Relaxed crystal structures

CaBe2N2 (Pnma), relaxed in r2SCAN:
{"group": "Pnma", "cell": {"a": 7.226, "b": 3.009, "c": 8.314}, "sites": [["Ca", "4c", 0.2451, 0.75, 0.3091], ["Be", "4c", 0.0515, 0.25, 0.0776], ["Be", "4c", 0.4048, 0.75, 0.0462], ["N", "4c", 0.4828, 0.25, 0.1447], ["N", "4c", 0.1512, 0.75, 0.0311]]}

Ca3Sc5N7 (R3m), relaxed in r2SCAN:
{"group": "R3m", "cell": {"a": 6.586, "c": 16.192}, "sites": [["Ca", "9b", 0.1711, 0.8289, 0.081], ["Sc", "9b", 0.8217, 0.1783, 0.9063], ["Sc", "3a", 0, 0, 0.2463], ["Sc", "3a", 0, 0, 0.7434], ["N", "3a", 0, 0, 0.5031], ["N", "9b", 0.5087, 0.4913, 0.9912], ["N", "9b", 0.4943, 0.5057, 0.5062]]}
